Relaxed structures: Pm-3m MgAu(100) on Pnma NiSi(001)

3 cells of MgAu(100) on 2 of NiSi(001), with [010] along [010]; the film is strained by +4.7% and +2.3% in the plane and −4.7% along its normal. The learned potential PET-MAD placed the film on the substrate, for up to three pairs of terminations. DFT then relaxed up to 6 Å on each side of the interface, with the rest of the substrate held and the rest of the film rigid, and the same atoms of each slab alone.

The interface (12 Au, 12 Mg, 20 Ni and 20 Si atoms), relaxed in r2SCAN+rVV10:
64
Lattice="3.3285 0 0 0 10.218 0 0 0 38.4" pbc="T T F"
Si 2.498 0.936 6.754
Si 2.498 6.045 6.754
Ni 0.832 2.421 7.17
Ni 0.832 7.53 7.17
Ni 0.833 5.022 7.833
Ni 0.833 10.131 7.833
Si 2.496 3.463 8.308
Si 2.496 8.572 8.308
Si 0.832 1.612 9.325
Si 0.832 6.721 9.325
Ni 2.496 0.024 9.88
Ni 2.496 5.133 9.88
Ni 2.496 2.599 10.541
Ni 2.496 7.708 10.541
Si 0.833 4.193 11.137
Si 0.833 9.302 11.137
Si 2.496 0.914 12.052
Si 2.496 6.023 12.052
Ni 0.832 2.513 12.641
Ni 0.832 7.622 12.641
Ni 0.832 5.068 13.323
Ni 0.832 10.177 13.323
Si 2.496 3.469 13.912
Si 2.496 8.578 13.912
Si 0.833 6.748 14.84
Si 0.832 1.639 14.86
Ni 2.497 5.132 15.42
Ni 2.497 0.055 15.465
Ni 2.497 7.724 16.033
Ni 2.497 2.561 16.14
Si 0.833 4.168 16.723
Si 0.833 9.36 16.733
Si 2.498 6.034 17.56
Si 2.497 0.928 17.79
Ni 0.833 7.567 17.985
Ni 0.833 2.579 18.292
Ni 0.834 5.152 18.84
Ni 0.833 10.006 18.966
Si 2.497 8.164 19.285
Si 2.498 3.748 19.49
Au 2.503 1.634 20.601
Au 2.501 5.932 20.888
Au 2.502 9.174 21.384
Mg 0.837 3.934 22.087
Mg 0.839 0.716 22.615
Mg 0.838 7.362 22.576
Au 2.503 5.54 23.928
Au 2.503 2.497 23.962
Au 2.504 9.168 24.211
Mg 0.84 0.703 25.636
Mg 0.839 4.042 25.6
Mg 0.84 7.349 25.601
Au 2.504 2.327 27.204
Au 2.504 5.733 27.204
Au 2.504 9.139 27.204
Mg 0.839 0.626 28.724
Mg 0.839 4.032 28.724
Mg 0.839 7.438 28.724
Au 2.503 2.328 30.377
Au 2.503 5.734 30.377
Au 2.503 9.139 30.377
Mg 0.837 0.625 31.749
Mg 0.837 4.031 31.749
Mg 0.837 7.437 31.749

The strained slab of Pm-3m MgAu(100) alone (12 Au and 12 Mg atoms), relaxed in r2SCAN+rVV10:
24
Lattice="3.3285 0 0 0 10.218 0 0 0 24" pbc="T T F"
Au 2.506 2.295 6.61
Au 2.506 5.687 6.608
Au 2.506 9.286 6.606
Mg 0.843 7.481 7.855
Mg 0.843 0.668 8.025
Mg 0.842 4.009 7.953
Au 2.508 5.779 9.631
Au 2.508 2.365 9.706
Au 2.508 9.12 9.66
Mg 0.844 0.627 11.173
Mg 0.844 4.083 11.164
Mg 0.844 7.445 11.158
Au 2.509 2.348 12.788
Au 2.509 5.754 12.788
Au 2.509 9.16 12.788
Mg 0.845 0.647 14.309
Mg 0.845 4.053 14.309
Mg 0.845 7.459 14.309
Au 2.509 2.348 15.961
Au 2.509 5.754 15.961
Au 2.509 9.16 15.961
Mg 0.842 0.646 17.334
Mg 0.842 4.052 17.334
Mg 0.842 7.458 17.334

The interface (12 Au, 12 Mg, 20 Ni and 20 Si atoms), relaxed in r2SCAN+rVV10:
64
Lattice="3.3285 0 0 0 10.218 0 0 0 38.4" pbc="T T F"
Si 2.498 0.936 6.67
Si 2.498 6.045 6.67
Ni 0.832 2.421 7.087
Ni 0.832 7.53 7.087
Ni 0.833 5.022 7.749
Ni 0.833 10.131 7.749
Si 2.496 3.463 8.224
Si 2.496 8.572 8.224
Si 0.832 1.612 9.241
Si 0.832 6.721 9.241
Ni 2.496 0.024 9.796
Ni 2.496 5.133 9.796
Ni 2.496 2.599 10.457
Ni 2.496 7.708 10.457
Si 0.833 4.193 11.054
Si 0.833 9.302 11.054
Si 2.496 0.914 11.968
Si 2.496 6.023 11.968
Ni 0.832 2.513 12.557
Ni 0.832 7.622 12.557
Ni 0.832 5.068 13.239
Ni 0.832 10.177 13.239
Si 2.496 3.469 13.828
Si 2.496 8.578 13.828
Si 0.833 1.636 14.764
Si 0.833 6.731 14.778
Ni 2.497 0.04 15.309
Ni 2.497 5.148 15.367
Ni 2.497 2.605 15.995
Ni 2.497 7.676 16.032
Si 0.833 9.253 16.564
Si 0.833 4.214 16.651
Si 2.498 0.943 17.531
Si 2.498 6.089 17.689
Ni 0.834 2.478 18.087
Ni 0.834 7.678 18.224
Ni 0.834 10.149 18.615
Ni 0.834 5.005 18.812
Si 2.499 3.434 19.314
Si 2.498 8.87 19.529
Mg 0.842 1.03 20.847
Mg 0.837 7.029 20.821
Mg 0.837 4.147 21.333
Au 2.501 9.059 22.108
Au 2.504 2.356 22.641
Au 2.504 5.825 22.806
Mg 0.84 0.537 23.964
Mg 0.84 7.647 24.058
Mg 0.84 4.031 24.264
Au 2.504 2.255 25.655
Au 2.505 5.855 25.702
Au 2.505 9.219 25.678
Mg 0.841 0.668 27.261
Mg 0.841 4.074 27.261
Mg 0.841 7.48 27.261
Au 2.505 2.373 28.779
Au 2.505 5.779 28.779
Au 2.505 9.185 28.779
Mg 0.838 0.666 30.452
Mg 0.838 4.072 30.452
Mg 0.838 7.478 30.452
Au 2.503 2.367 31.799
Au 2.503 5.773 31.799
Au 2.503 9.179 31.799

The strained slab of Pm-3m MgAu(100) alone (12 Au and 12 Mg atoms), relaxed in r2SCAN+rVV10:
24
Lattice="3.3285 0 0 0 10.218 0 0 0 24" pbc="T T F"
Mg 0.848 0.677 6.598
Mg 0.848 4.084 6.599
Mg 0.848 7.489 6.599
Au 2.513 2.38 8.003
Au 2.513 5.786 8.005
Au 2.513 9.193 8.004
Mg 0.848 0.677 9.641
Mg 0.849 4.082 9.642
Mg 0.849 7.49 9.642
Au 2.513 2.379 11.183
Au 2.513 5.785 11.182
Au 2.513 9.192 11.182
Mg 0.849 0.676 12.79
Mg 0.849 4.082 12.79
Mg 0.849 7.488 12.79
Au 2.513 2.381 14.307
Au 2.513 5.787 14.307
Au 2.513 9.193 14.307
Mg 0.846 0.674 15.981
Mg 0.846 4.08 15.981
Mg 0.846 7.486 15.981
Au 2.511 2.375 17.328
Au 2.511 5.781 17.328
Au 2.511 9.187 17.328
